Relaxed structures from a DFT study of Si on Al's site in GaAl7N8 (Cm)

They can include metastable forms and reference structures, such as a clean host or a free molecule. Learned potentials proposed many of the starting structures, and made any amorphous part.

A periodic cell (Al27Ga4N32Si, charge +1), relaxed in r2SCAN:
64
Lattice="-5.0094 -6.2314 -5.3961 5.0094 -6.2314 5.3961 -5.0098 -6.2314 5.3975" pbc="T T T"
Al -5.009 -7.802 -2.7
Al -2.507 -9.35 -1.783
N -4.395 -9.348 -1.837
N -4.319 -6.23 -1.8
Si -2.53 -6.23 -1.799
N -1.999 -6.23 -0.104
N -6.921 -12.461 0.002
Al -5.012 -12.462 0.002
N -1.979 -12.461 0.001
N -6.986 -9.359 0.014
Ga -5.029 -9.35 0.004
N -1.913 -9.349 0.006
Al -0.004 -9.348 0.003
Al -5.009 -6.23 0.018
N -1.913 -3.111 0.006
Al -0.005 -3.112 0.003
Al -7.53 -10.925 0.901
N -4.415 -10.937 0.936
Al -2.512 -10.904 0.915
N 0.606 -10.874 0.925
N -4.403 -7.755 0.92
Al -2.518 -7.805 0.898
N 0.596 -7.815 0.918
Al -2.518 -4.655 0.898
N 0.596 -4.646 0.918
N 0.606 -1.587 0.925
Al -5.005 -14.008 2.713
N -1.892 -14.017 2.714
Al -5.005 -10.916 2.713
N -1.892 -10.905 2.714
Al 0 -10.889 2.696
Al -5.018 -7.788 2.701
N -1.912 -7.784 2.687
Al -0.008 -7.785 2.701
N -1.912 -4.676 2.687
Al -0.009 -4.676 2.701
N -6.953 -13.922 2.762
N -6.953 -11.001 2.762
N -4.435 -15.571 3.595
Al -2.522 -15.581 3.594
N -4.382 -12.462 3.56
Al -2.496 -12.461 3.6
N -4.436 -9.353 3.595
Al -2.522 -9.341 3.594
N 0.615 -9.344 3.559
Al 2.503 -9.341 3.613
N -4.401 -6.23 3.557
Al -2.504 -6.23 3.593
N 0.582 -6.23 3.599
Al 2.486 -6.23 3.59
Ga -5.012 -12.462 5.387
N -1.898 -12.461 5.393
N -1.976 -9.332 5.41
Ga -0.02 -9.342 5.4
Ga 4.984 -6.23 5.392
Al -2.513 -14.016 6.3
Al -2.513 -10.907 6.3
N 0.606 -10.937 6.316
Al -2.521 -7.767 6.297
N 0.595 -7.755 6.332
Al 2.497 -7.788 6.311
N -1.911 -14.031 8.096
N -1.911 -10.892 8.096
Al -0.009 -10.904 8.097

A periodic cell (Al27Ga4N32Si, charge -1), relaxed in r2SCAN:
64
Lattice="-5.0094 -6.2314 -5.3961 5.0094 -6.2314 5.3961 -5.0098 -6.2314 5.3975" pbc="T T T"
Al -5.091 -7.77 -2.679
Si -2.444 -6.217 -1.925
Al -7.54 -9.391 -1.804
N -4.38 -9.319 -1.846
Al -2.474 -9.298 -1.8
Al -2.471 -3.16 -1.801
N -1.907 -6.229 -0.12
N -6.916 -12.46 0
Ga -0.003 -12.462 0.023
N -6.977 -9.357 0.014
Al -0.005 -9.361 0.013
Ga -5.021 -9.327 -0.006
N -1.905 -9.325 -0.014
N -1.905 -3.134 -0.015
Al -0.004 -3.1 0.011
Al -7.503 -10.929 0.945
N -4.395 -10.929 0.879
Al -2.516 -10.877 0.876
N 0.614 -10.877 0.95
Al -2.499 -7.768 0.869
N 0.578 -7.841 0.932
N -4.4 -7.741 0.928
Al -2.501 -4.692 0.868
N 0.577 -4.619 0.932
N 0.613 -1.584 0.951
N -2.003 -14.148 2.634
N -1.995 -10.78 2.637
N -6.755 -13.993 2.713
Al -4.861 -14.009 2.709
N -6.74 -10.918 2.708
Al -4.851 -10.91 2.707
Al -0.065 -10.937 2.724
Al -5.017 -7.787 2.71
N -1.904 -7.757 2.684
Al -0.007 -7.802 2.704
N -1.906 -4.703 2.684
Al -0.009 -4.661 2.704
N -4.417 -15.611 3.621
N -4.24 -12.461 3.56
Al -2.248 -12.464 3.62
N 0.631 -9.375 3.551
N -4.41 -9.31 3.622
Al -2.525 -9.302 3.592
N -4.401 -6.23 3.571
Al -2.504 -6.23 3.598
N 0.591 -6.231 3.586
Al 2.496 -6.23 3.593
N -0.313 -12.471 3.663
Ga -4.934 -12.462 5.356
Ga -0.012 -9.365 5.39
N -1.967 -9.333 5.412
Al 0.001 -6.23 5.388
N 3.054 -6.23 5.396
Al -0.136 -12.463 5.455
N -2.039 -12.461 5.582
Al -2.551 -14.042 6.346
N 0.608 -10.952 6.324
Al -2.552 -10.88 6.346
Al -2.496 -7.761 6.34
N 0.609 -7.763 6.277
Al 2.487 -7.816 6.269
N -1.907 -14.042 8.126
N -1.909 -10.879 8.127
Al -0.01 -10.905 8.106

A periodic cell (Al27Ga4N32Si, atomic moments summing to 0.4 μB), relaxed in r2SCAN:
64
Lattice="-5.0094 -6.2314 -5.3961 5.0094 -6.2314 5.3961 -5.0098 -6.2314 5.3975" pbc="T T T"
Al -5.014 -7.799 -2.693
Si -2.583 -6.23 -2.011
Al -7.519 -9.374 -1.783
N -4.398 -9.353 -1.83
Al -2.5 -9.368 -1.773
N -4.389 -6.23 -1.767
N -2.036 -6.23 -0.194
N -1.97 -12.461 0.008
Ga -0.015 -12.462 0.011
N -6.998 -9.402 0.042
Ga -5.046 -9.365 0.014
N -1.916 -9.354 0.013
Al -0.008 -9.342 0
Ga -0.044 -6.23 -0.042
N -1.916 -3.106 0.013
Al -0.007 -3.118 0
N -4.396 -10.936 0.937
Al -2.502 -10.901 0.926
N 0.57 -10.858 0.924
N -4.415 -7.765 0.924
Al -2.527 -7.785 0.856
N 0.585 -7.803 0.907
Al -2.527 -4.675 0.855
N 0.586 -4.657 0.906
N 0.57 -1.602 0.924
Al -7.557 -11.025 0.973
Al -4.977 -14.024 2.722
N -1.897 -14.027 2.732
Al -4.977 -10.899 2.722
N -1.897 -10.896 2.732
Al -0.005 -10.893 2.703
Al -5.013 -7.787 2.707
N -1.909 -7.78 2.656
Al -0.008 -7.783 2.691
N -1.909 -4.679 2.656
Al -0.009 -4.678 2.691
N -6.879 -14.015 2.795
N -6.879 -10.908 2.795
N -4.409 -15.589 3.604
N -4.369 -12.461 3.556
Al -2.489 -12.461 3.617
N -4.409 -9.334 3.603
Al -2.509 -9.318 3.613
N 0.612 -9.339 3.566
Al 2.509 -9.323 3.623
N -4.393 -6.23 3.564
Al -2.49 -6.23 3.573
N 0.598 -6.23 3.585
Al 2.494 -6.23 3.594
N -1.862 -6.23 5.338
N -1.911 -12.462 5.416
Al -0.01 -12.461 5.431
N -1.988 -9.289 5.439
Ga -0.037 -9.327 5.41
Al 0.02 -6.23 5.392
Al -2.523 -14.034 6.302
Al -2.522 -10.889 6.302
N 0.595 -10.927 6.32
N 0.613 -7.755 6.334
Al 2.508 -7.79 6.323
Al -2.547 -7.666 6.369
N -1.907 -14.019 8.098
N -1.907 -10.904 8.098
Al -0.004 -10.905 8.103

A periodic cell (Al27Ga4N32Si, charge +1), relaxed in r2SCAN:
64
Lattice="-5.0094 -6.2314 -5.3961 5.0094 -6.2314 5.3961 -5.0098 -6.2314 5.3975" pbc="T T T"
Al -5.012 -7.794 -2.689
Al -2.485 -9.35 -1.793
N -4.389 -9.346 -1.829
N -4.416 -6.231 -1.803
Al -2.521 -6.246 -1.813
Al -4.992 -12.451 0.012
N -1.947 -12.459 0.01
Ga -4.999 -9.354 0.008
N -1.886 -9.351 0.015
Al -5.006 -6.232 0.002
N -1.961 -6.222 -0.017
Ga -0.002 -6.226 -0.002
N -1.904 -3.123 -0.013
N -6.948 -12.368 0.06
N -6.997 -9.436 0.056
Si -7.521 -10.905 0.908
N -4.382 -10.937 0.924
Al -2.497 -10.901 0.91
N 0.718 -10.876 0.923
N -4.398 -7.76 0.921
Al -2.496 -7.786 0.907
N 0.615 -7.822 0.926
Al -2.505 -4.669 0.903
N 0.618 -4.64 0.924
N 0.612 -1.591 0.926
N -6.94 -10.907 2.595
N -6.906 -14.019 2.705
Al -5.005 -14.021 2.703
N -1.904 -14.038 2.718
Al -4.994 -10.905 2.689
N -1.882 -10.9 2.696
Al 0.012 -10.904 2.714
Al -5.006 -7.786 2.702
N -1.902 -7.779 2.717
Al 0 -7.786 2.707
N -1.896 -4.669 2.702
Al 0.007 -4.672 2.701
N -4.415 -15.581 3.603
Al -2.52 -15.595 3.59
N -4.393 -12.455 3.551
Al -2.49 -12.462 3.593
N -4.427 -9.353 3.592
Al -2.515 -9.346 3.589
N 0.628 -9.346 3.552
Al 2.515 -9.331 3.588
N -4.384 -6.228 3.56
Al -2.497 -6.214 3.59
N 0.583 -6.23 3.61
Al 2.495 -6.227 3.599
Al -4.996 -15.568 5.396
N -1.906 -12.478 5.395
Al -5.004 -9.352 5.399
N -1.963 -9.33 5.392
Ga -0.005 -9.346 5.394
Ga -5.01 -6.243 5.391
Al -2.508 -14.014 6.319
Al -2.499 -10.907 6.301
N 0.61 -10.938 6.319
Al -2.511 -7.788 6.321
N 0.608 -7.75 6.317
Al 2.509 -7.799 6.304
N -1.897 -14.012 8.101
N -1.903 -10.908 8.101
Al -0.005 -10.905 8.096

A periodic cell (Al27Ga4N32Si, charge -1), relaxed in r2SCAN:
64
Lattice="-5.0094 -6.2314 -5.3961 5.0094 -6.2314 5.3961 -5.0098 -6.2314 5.3975" pbc="T T T"
Al -4.983 -7.825 -2.662
N -4.337 -9.354 -1.79
Al -2.434 -9.35 -1.757
N -4.403 -6.253 -1.791
Al -2.517 -6.228 -1.828
Al -2.472 -3.098 -1.822
N -6.92 -12.376 0.039
Al -4.952 -12.413 0.038
N -1.754 -9.358 0.018
Al -4.985 -6.293 0.003
N -1.971 -6.218 -0.027
Ga -0.032 -6.192 0.008
N -1.895 -3.124 -0.015
Ga -5.049 -9.573 0.129
Si -7.343 -10.76 0.816
Al -2.321 -10.919 0.921
N -4.353 -7.808 0.915
Al -2.451 -7.824 0.893
Al -2.51 -4.676 0.894
N 0.614 -4.619 0.935
N 0.627 -1.611 0.937
N -4.115 -11.106 1.041
N 0.75 -10.952 0.971
N 0.521 -7.697 1.004
N -6.91 -10.891 2.608
N -6.91 -13.998 2.697
Al -5.023 -14.001 2.67
N -1.888 -14.025 2.693
Al -4.951 -10.917 2.671
N -1.808 -10.896 2.748
Al 0.071 -10.916 2.718
Al -4.984 -7.805 2.672
N -1.908 -7.777 2.737
Al -0.018 -7.762 2.75
N -1.895 -4.648 2.694
Al 0.022 -4.645 2.736
N -4.506 -15.584 3.456
Al -2.612 -15.561 3.523
N -4.372 -6.233 3.543
N -4.382 -12.471 3.584
Al -2.473 -12.459 3.595
N -4.406 -9.36 3.601
Al -2.493 -9.349 3.599
N 0.652 -9.335 3.557
Al -2.489 -6.202 3.591
N 0.604 -6.213 3.633
Al 2.515 -6.23 3.604
Al -4.738 -15.55 5.391
N -2.72 -15.508 5.353
N -1.896 -12.46 5.407
Ga 0.01 -9.358 5.394
Al -4.995 -9.345 5.401
N -1.944 -9.322 5.403
N 3.15 -6.258 5.374
Ga -4.939 -6.243 5.402
Al -2.606 -13.952 6.321
N 0.61 -10.968 6.293
Al -2.505 -10.893 6.303
Al -2.505 -7.766 6.317
N 0.622 -7.765 6.292
Al 2.524 -7.778 6.286
N -1.887 -14.009 8.078
N -1.913 -10.923 8.091
Al -0.026 -10.927 8.061

A periodic cell (Al27Ga4N32Si, atomic moments summing to 0.5 μB), relaxed in r2SCAN:
64
Lattice="-5.0094 -6.2314 -5.3961 5.0094 -6.2314 5.3961 -5.0098 -6.2314 5.3975" pbc="T T T"
Al -5.025 -7.824 -2.59
N -4.287 -9.412 -1.899
Al -7.506 -9.359 -1.797
Al -2.43 -9.365 -1.802
Al -2.5 -6.251 -1.805
N -4.38 -6.213 -1.808
Al -2.48 -3.106 -1.815
Ga -5.036 -9.186 -0.084
Al -4.984 -12.409 0.009
N -1.956 -12.447 0.005
N -1.838 -9.346 0.013
Al -5.013 -6.326 -0.015
N -1.92 -6.223 -0.017
N -1.901 -3.125 -0.016
Al 0.011 -3.117 0.022
Ga -0.013 -0.031 0.025
N -6.949 -12.379 0.079
N -7.09 -9.487 0.073
Si -7.55 -10.929 0.924
N -4.406 -10.85 0.877
Al -2.515 -10.872 0.895
N 0.689 -10.902 0.945
Al -2.438 -7.782 0.93
N 0.634 -7.815 0.923
Al -2.503 -4.681 0.896
N 0.622 -4.651 0.91
N -4.289 -7.72 1.024
N 0.595 -1.595 0.975
N -6.928 -10.915 2.596
N -6.875 -14.016 2.706
Al -4.981 -14.014 2.688
N -1.929 -14.035 2.684
Al -4.981 -10.879 2.656
N -1.886 -10.892 2.691
Al 0.011 -10.908 2.728
Al -4.975 -7.776 2.735
N -1.855 -7.78 2.744
Al 0.033 -7.789 2.71
N -1.883 -4.675 2.699
Al 0.029 -4.689 2.687
N -4.38 -12.439 3.525
N -4.402 -15.583 3.581
Al -2.478 -12.465 3.588
N -4.415 -9.354 3.615
N 0.643 -9.35 3.557
Al -2.502 -9.341 3.602
N -4.366 -6.22 3.607
Al -2.48 -6.217 3.604
N 0.606 -6.237 3.607
Al 2.516 -6.228 3.589
Al -4.95 -15.576 5.393
Ga -4.983 -12.457 5.375
N -1.925 -12.453 5.399
Ga 0.003 -9.358 5.397
N -1.954 -9.325 5.404
Al -2.476 -14.029 6.295
N 0.612 -10.969 6.292
Al -2.495 -10.9 6.311
Al -2.523 -7.795 6.341
Al 2.499 -7.793 6.286
N 0.601 -7.738 6.293
N -1.875 -14.018 8.095
N -1.855 -10.926 8.094
Al 0.031 -10.924 8.082

A periodic cell (Al27Ga4N32Si, charge +1), relaxed in r2SCAN:
64
Lattice="-5.0094 -6.2314 -5.3961 5.0094 -6.2314 5.3961 -5.0098 -6.2314 5.3975" pbc="T T T"
Al -5.015 -7.792 -2.713
N -4.448 -6.135 -1.857
N -4.385 -9.329 -1.836
Al -2.486 -9.346 -1.8
Al -2.497 -6.22 -1.814
Al -2.476 -3.127 -1.81
N -6.919 -12.456 0.008
Al -5.006 -12.463 0.006
N -1.957 -12.463 0.002
N -6.982 -9.355 0.005
Ga -5.019 -9.35 0.004
N -1.899 -9.346 0.007
Al -0.001 -9.335 0.012
N -1.969 -6.231 -0.013
N -1.909 -3.116 -0.011
Ga -0.011 -0.013 0.003
Al -7.499 -10.91 0.919
N -4.376 -10.939 0.929
Al -2.489 -10.901 0.891
Al -2.504 -7.789 0.901
N 0.618 -7.819 0.922
N -4.4 -7.744 0.908
Al -2.494 -4.669 0.907
N 0.611 -4.641 0.921
N 0.618 -1.593 0.919
N 0.584 -10.874 1.025
N -6.911 -14.011 2.706
Al -5.003 -14.024 2.703
N -1.897 -14.025 2.699
N -6.897 -10.909 2.701
Al -5.005 -10.906 2.698
N -1.788 -10.901 2.702
Si -0.004 -10.903 2.697
Al -5.005 -7.784 2.699
N -1.899 -7.792 2.699
Al -0.006 -7.789 2.687
N -1.894 -4.669 2.701
Al 0.006 -4.672 2.704
N -4.366 -12.457 3.545
N 0.59 -9.438 3.503
N -4.418 -15.586 3.614
Al -2.511 -15.583 3.593
Al -2.477 -12.476 3.602
N -4.401 -9.352 3.586
Al -2.504 -9.333 3.597
N -4.384 -6.225 3.57
Al -2.484 -6.226 3.597
N 0.591 -6.248 3.601
Al 2.497 -6.232 3.592
Ga -5.015 -12.46 5.388
N -1.9 -12.46 5.396
Al -0.004 -12.445 5.405
Al -5.004 -9.351 5.391
Ga -0.013 -9.361 5.403
N -1.959 -9.349 5.392
Al -2.499 -14.016 6.302
Al -2.507 -10.909 6.305
N 0.62 -10.937 6.322
Al -2.497 -7.786 6.303
N 0.612 -7.77 6.307
Al 2.507 -7.798 6.297
N -1.905 -14.023 8.102
N -1.903 -10.909 8.099
Al -0.002 -10.905 8.102

A periodic cell (Al27Ga4N32Si, charge -1), relaxed in r2SCAN:
64
Lattice="-5.0094 -6.2314 -5.3961 5.0094 -6.2314 5.3961 -5.0098 -6.2314 5.3975" pbc="T T T"
Al -5.018 -7.804 -2.705
N -4.365 -6.25 -1.883
N -4.384 -9.338 -1.823
Al -2.485 -9.338 -1.786
Al -2.476 -6.235 -1.81
Al -2.415 -3.094 -1.824
N -6.929 -12.446 0.044
N -6.989 -9.356 0.039
Ga -5.025 -9.328 0.018
N -1.915 -9.339 0.021
N -1.946 -6.225 -0.004
N -1.881 -3.126 -0.002
Ga -0.027 -12.443 0.09
Al -0.007 -9.355 0.082
N -4.394 -10.945 0.907
Al -2.504 -10.906 0.893
Al -2.528 -7.769 0.904
N 0.603 -7.783 0.896
N -4.418 -7.701 0.887
Al -2.468 -4.671 0.944
N 0.59 -4.648 0.929
N 0.591 -1.592 0.935
Al -7.563 -10.905 0.971
N 0.536 -10.874 1.115
Al -4.995 -14.067 2.671
N -6.89 -14.026 2.717
N -1.916 -14.037 2.708
N -6.867 -10.914 2.718
Al -4.991 -10.912 2.682
N -1.88 -10.899 2.683
N -1.903 -7.781 2.711
Al -4.98 -7.743 2.69
Al 0.01 -7.749 2.663
N -1.869 -4.665 2.746
Al 0.012 -4.665 2.721
Si -0.073 -10.851 3.075
N 0.764 -9.272 3.348
N -4.378 -12.475 3.521
Al -2.52 -15.587 3.629
Al -2.493 -12.469 3.604
N -4.421 -9.341 3.57
Al -2.521 -9.338 3.616
N -4.383 -6.228 3.648
Al -2.49 -6.219 3.636
N 0.596 -6.225 3.602
Al 2.502 -6.232 3.603
N -4.422 -15.589 3.668
Ga -0.1 -9.643 5.236
Al -0.027 -12.288 5.336
Ga -5.011 -12.458 5.363
N -1.948 -12.47 5.411
Al -4.983 -9.34 5.394
N -2.08 -9.314 5.431
Al -0.002 -6.277 5.41
N 3.029 -6.246 5.409
Al -2.511 -14.011 6.324
Al -2.527 -10.902 6.31
N 0.569 -7.862 6.264
Al -2.522 -7.772 6.332
Al 2.46 -7.83 6.289
N 0.707 -10.979 6.484
N -1.852 -13.98 8.099
N -1.902 -10.904 8.115
Al 0.011 -10.914 8.168

A periodic cell (Al55Ga8N64Si, charge +1), relaxed in r2SCAN:
128
Lattice="-10.0192 -6.2314 0.0014 10.0192 -6.2314 -0.0014 -0.0004 -6.2314 10.7936" pbc="T T T"
N 3.04 -9.354 0.002
N -1.895 -9.349 0.005
Al 0.002 -9.332 0.007
N -6.92 -6.226 0.007
Al -5.004 -6.229 0
N 3.113 -6.229 0.004
Al 5.02 -6.231 0.001
N 8.069 -6.231 -0.001
N -1.902 -3.113 0.002
N 3.058 -3.118 -0.001
Ga -0.007 -0.019 0
Al -2.489 -10.901 0.89
Al 2.53 -10.909 0.919
Al -7.502 -7.79 0.905
N -4.397 -7.756 0.922
Al -2.506 -7.789 0.904
N 0.62 -7.821 0.923
Al 2.514 -7.782 0.904
N 5.621 -7.759 0.921
Al 7.512 -7.797 0.902
N -4.392 -4.705 0.92
Al -2.497 -4.671 0.904
Al 2.508 -4.677 0.907
N 5.646 -4.706 0.933
N 0.617 -4.641 0.923
N 0.622 -1.589 0.922
N 0.587 -10.874 1.028
N -1.781 -10.901 2.701
Si 0.002 -10.902 2.7
N 3.13 -10.908 2.7
N -6.911 -7.782 2.705
Al -5.002 -7.787 2.7
N -1.891 -7.798 2.699
Al -0.002 -7.79 2.685
N 3.106 -7.79 2.705
Al 5.016 -7.787 2.699
N 8.128 -7.789 2.697
Al -4.986 -4.674 2.7
N -1.897 -4.67 2.702
Al 0.003 -4.671 2.699
N 3.112 -4.677 2.703
Al 5.006 -4.675 2.699
Al -0.003 -1.562 2.682
N 0.568 -12.367 3.541
N 0.597 -9.44 3.509
Al -2.477 -12.477 3.603
Al 2.524 -12.451 3.584
N -4.4 -9.355 3.591
Al 2.545 -9.359 3.589
Al -7.497 -9.347 3.601
Al -2.504 -9.333 3.599
N 5.605 -9.344 3.596
Al 7.509 -9.349 3.594
N -4.38 -6.234 3.561
Al -2.484 -6.23 3.6
N 0.592 -6.247 3.596
Al 2.497 -6.231 3.595
N 5.654 -6.222 3.552
N 0.625 -3.099 3.56
Ga -5.007 -12.459 5.395
N -1.897 -12.461 5.394
N 3.042 -12.462 5.385
Al -0.001 -12.449 5.409
Ga -0.009 -9.357 5.412
N -6.906 -9.348 5.396
Al -5 -9.349 5.399
N -1.951 -9.349 5.391
N 3.099 -9.348 5.39
Al 5.015 -9.346 5.396
N 8.063 -9.347 5.394
Ga 10.013 -9.349 5.396
Ga -5.012 -6.232 5.395
N -1.902 -6.232 5.4
Al 0.002 -6.232 5.398
N 3.059 -6.231 5.391
Al -2.503 -14.021 6.305
N 0.615 -13.98 6.305
Al 2.513 -14.026 6.299
Al -7.507 -10.902 6.302
N -4.391 -10.872 6.321
Al -2.504 -10.908 6.308
N 0.618 -10.936 6.319
Al 2.513 -10.902 6.305
N 5.618 -10.873 6.318
Al 7.512 -10.908 6.301
N -4.396 -7.821 6.319
Al -2.504 -7.782 6.305
N 0.617 -7.765 6.308
Al 2.514 -7.79 6.3
N 5.623 -7.82 6.317
N 0.616 -4.707 6.319
N -1.895 -14.018 8.096
Al 0.004 -14.017 8.097
N 3.107 -14.027 8.095
N -6.908 -10.901 8.097
Al -5.008 -10.903 8.099
N -1.898 -10.909 8.097
Al 0.002 -10.907 8.103
N 3.111 -10.901 8.096
Al 5.012 -10.903 8.098
N 8.121 -10.91 8.095
Al -5.01 -7.791 8.099
N -1.896 -7.785 8.096
Al 0.004 -7.79 8.099
N 3.108 -7.791 8.096
Al 5.01 -7.79 8.097
Al 0 -4.675 8.097
Al -2.487 -15.579 8.989
N 0.59 -15.585 9.007
Al 2.498 -15.582 8.988
Al -7.493 -12.46 8.993
N -4.42 -12.463 8.994
Al -2.514 -12.464 8.99
N 0.63 -12.463 8.957
Al 2.527 -12.463 8.994
N 5.603 -12.463 8.994
Al 7.505 -12.463 8.984
N -4.386 -9.346 8.958
Al -2.488 -9.347 8.993
N 0.595 -9.347 8.995
Al 2.5 -9.347 8.989
N 5.637 -9.347 8.957
N 0.625 -6.225 8.97
N -1.957 -12.465 10.791
Ga -0.005 -12.459 10.789
Al 0.003 -9.351 10.792
Ga -5.014 -9.349 10.79
Ga 5.012 -9.349 10.791

A periodic cell (Al27Ga4N32Si, charge +1), relaxed in HSE06:
64
Lattice="-5.0094 -6.2314 -5.3961 5.0094 -6.2314 5.3961 -5.0098 -6.2314 5.3975" pbc="T T T"
Al -5.013 -7.794 -2.714
N -4.449 -6.135 -1.858
N -4.386 -9.329 -1.831
Al -2.486 -9.346 -1.799
Al -2.497 -6.22 -1.813
Al -2.476 -3.128 -1.81
N -6.919 -12.456 0.01
Al -5.003 -12.463 0.008
N -1.951 -12.463 0.003
N -6.976 -9.355 0.006
Ga -5.018 -9.35 0.002
N -1.899 -9.347 0.009
Al 0.002 -9.334 0.013
N -1.963 -6.231 -0.013
N -1.909 -3.117 -0.009
Ga -0.01 -0.013 0.001
Al -7.501 -10.909 0.919
N -4.38 -10.933 0.926
Al -2.492 -10.903 0.891
Al -2.506 -7.788 0.902
N 0.614 -7.813 0.918
N -4.404 -7.749 0.904
Al -2.497 -4.671 0.907
N 0.607 -4.646 0.917
N 0.615 -1.587 0.915
N 0.58 -10.879 1.022
N -6.911 -14.011 2.706
Al -5.001 -14.022 2.702
N -1.897 -14.026 2.699
N -6.897 -10.91 2.701
Al -5.003 -10.908 2.697
N -1.788 -10.901 2.703
Si -0.002 -10.901 2.696
Al -5.003 -7.782 2.698
N -1.898 -7.793 2.699
Al -0.004 -7.791 2.686
N -1.893 -4.669 2.702
Al 0.008 -4.669 2.703
N 0.589 -9.438 3.509
N -4.419 -15.586 3.613
Al -2.511 -15.583 3.595
N -4.367 -12.457 3.55
Al -2.478 -12.477 3.602
N -4.402 -9.352 3.584
Al -2.504 -9.333 3.599
N -4.385 -6.225 3.575
Al -2.485 -6.226 3.598
N 0.59 -6.248 3.6
Al 2.497 -6.232 3.594
Ga -5.014 -12.46 5.387
N -1.9 -12.461 5.398
Al -0.001 -12.445 5.406
Al -5.001 -9.351 5.392
Ga -0.012 -9.361 5.401
N -1.953 -9.349 5.393
Al -2.501 -14.018 6.303
Al -2.51 -10.907 6.305
N 0.616 -10.931 6.319
Al -2.5 -7.788 6.303
N 0.608 -7.775 6.304
Al 2.505 -7.796 6.297
N -1.905 -14.023 8.103
N -1.902 -10.909 8.1
Al 0 -10.907 8.101

A periodic cell (Al27Ga4N32Si, net moment 1 μB), relaxed in HSE06:
64
Lattice="-5.0094 -6.2314 -5.3961 5.0094 -6.2314 5.3961 -5.0098 -6.2314 5.3975" pbc="T T T"
Al -5.008 -7.797 -2.71
N -4.445 -6.155 -1.868
Al -2.484 -9.351 -1.801
N -4.384 -9.326 -1.831
Al -2.493 -6.221 -1.818
Al -2.45 -3.146 -1.825
N -6.941 -12.455 0.007
N -6.981 -9.353 0.017
Ga -5.019 -9.36 0.004
N -1.907 -9.35 0.008
Al -0.006 -9.332 0.038
N -1.98 -6.222 -0.015
Ga -0.017 -6.237 0.031
N -1.895 -3.11 -0.015
N -4.387 -10.959 0.907
Al -7.5 -10.916 0.919
Al -2.501 -10.913 0.883
Al -2.517 -7.785 0.89
N -4.413 -7.737 0.884
Al -2.527 -4.648 0.892
N 0.591 -4.645 0.926
N 0.606 -1.588 0.913
N 0.573 -10.907 0.993
N 0.59 -7.819 0.97
N -6.911 -14.014 2.708
Al -4.993 -14.013 2.745
N -1.878 -14.029 2.723
N -6.868 -10.93 2.69
Al -4.986 -10.926 2.686
N -1.78 -10.909 2.697
Si 0.015 -10.932 2.669
Al -4.997 -7.783 2.68
N -1.935 -7.793 2.676
N -1.909 -4.663 2.695
Al 0 -4.661 2.702
Al -0.025 -7.814 2.812
N 0.673 -9.526 3.412
N -4.389 -6.217 3.546
N -4.419 -15.584 3.641
Al -2.514 -15.583 3.606
Al -2.474 -12.479 3.614
N -4.364 -12.449 3.597
N -4.404 -9.357 3.567
Al -2.502 -9.328 3.602
Al -2.488 -6.231 3.59
N 0.628 -6.193 3.579
Al 2.51 -6.225 3.588
Ga -0.06 -9.197 5.313
N -1.907 -12.467 5.409
Al -0.008 -12.411 5.401
Al -4.989 -9.357 5.383
N -2.033 -9.375 5.411
Ga -5.018 -6.252 5.373
Al -0.002 -6.32 5.368
N 3.068 -6.235 5.394
Al -2.523 -14.019 6.32
Al -2.522 -10.919 6.318
N 0.587 -10.864 6.277
Al -2.507 -7.792 6.297
Al 2.53 -7.794 6.317
N 0.675 -7.733 6.421
N -1.892 -14.024 8.103
N -1.889 -10.903 8.099
Al 0.007 -10.88 8.073

A periodic cell (Al27Ga4N32Si, charge -1), relaxed in HSE06:
64
Lattice="-5.0094 -6.2314 -5.3961 5.0094 -6.2314 5.3961 -5.0098 -6.2314 5.3975" pbc="T T T"
Al -5.016 -7.805 -2.707
N -4.366 -6.251 -1.884
N -4.385 -9.339 -1.821
Al -2.485 -9.34 -1.787
Al -2.476 -6.236 -1.812
Al -2.419 -3.095 -1.825
N -6.93 -12.445 0.041
N -6.985 -9.357 0.038
Ga -5.024 -9.325 0.019
N -1.915 -9.337 0.02
N -1.947 -6.224 -0.003
N -1.883 -3.123 -0.002
Ga -0.023 -12.44 0.088
Al -0.006 -9.358 0.083
N -4.393 -10.942 0.904
Al -2.5 -10.906 0.891
Al -2.528 -7.769 0.904
N 0.601 -7.782 0.896
N -4.417 -7.704 0.887
Al -2.467 -4.669 0.943
N 0.591 -4.647 0.928
N 0.593 -1.592 0.93
Al -7.567 -10.905 0.969
N 0.537 -10.876 1.108
Al -4.993 -14.065 2.671
N -6.889 -14.027 2.717
N -1.915 -14.034 2.708
N -6.869 -10.914 2.716
Al -4.991 -10.911 2.679
N -1.88 -10.9 2.682
N -1.904 -7.783 2.712
Al 0.01 -7.753 2.666
Al -4.98 -7.744 2.689
N -1.87 -4.665 2.746
Al 0.013 -4.667 2.722
Si -0.08 -10.858 3.081
N 0.754 -9.28 3.358
N -4.381 -12.472 3.526
Al -2.519 -15.584 3.628
Al -2.495 -12.468 3.606
N -4.419 -9.342 3.57
Al -2.522 -9.341 3.615
N -4.384 -6.228 3.647
Al -2.49 -6.221 3.634
N 0.596 -6.227 3.604
Al 2.503 -6.231 3.603
N -4.421 -15.586 3.669
Ga -0.1 -9.636 5.244
Al -0.029 -12.293 5.335
Ga -5.012 -12.455 5.365
N -1.949 -12.472 5.413
Al -4.985 -9.342 5.392
N -2.069 -9.316 5.431
Al -0.002 -6.277 5.413
N 3.033 -6.247 5.408
Al -2.51 -14.014 6.324
Al -2.526 -10.904 6.311
N 0.573 -7.853 6.269
Al -2.517 -7.771 6.331
Al 2.46 -7.828 6.29
N 0.703 -10.972 6.477
N -1.853 -13.981 8.1
N -1.902 -10.904 8.115
Al 0.013 -10.912 8.167
